Relaxed structures from a DFT study of the gas-phase protolysis RhCp(CO)2 + HCl → RhCl(CO)2 + CpH

They can include metastable forms and fragments. Learned potentials proposed many of the starting structures.

The products' complex (7 C, 1 Cl, 6 H, 2 O and 1 Rh atoms, singlet), relaxed in ωB97X-D3(BJ):
17
pbc="F F F"
Rh 1.062 1.01 0.618
C -1.205 0.56 0.234
H -1.547 1.504 0.663
C -0.667 -0.491 0.948
H -0.565 -0.523 2.034
C -0.647 -1.713 0.062
H -1.329 -2.475 0.485
C -1.168 -1.198 -1.251
H -1.241 -1.807 -2.155
C -1.488 0.106 -1.143
H -1.887 0.747 -1.931
C 1.635 0.178 -0.946
O 2 -0.332 -1.899
C 2.68 1.982 0.792
O 3.634 2.577 0.933
Cl 0.393 2.073 2.572
H 0.341 -2.199 -0.016
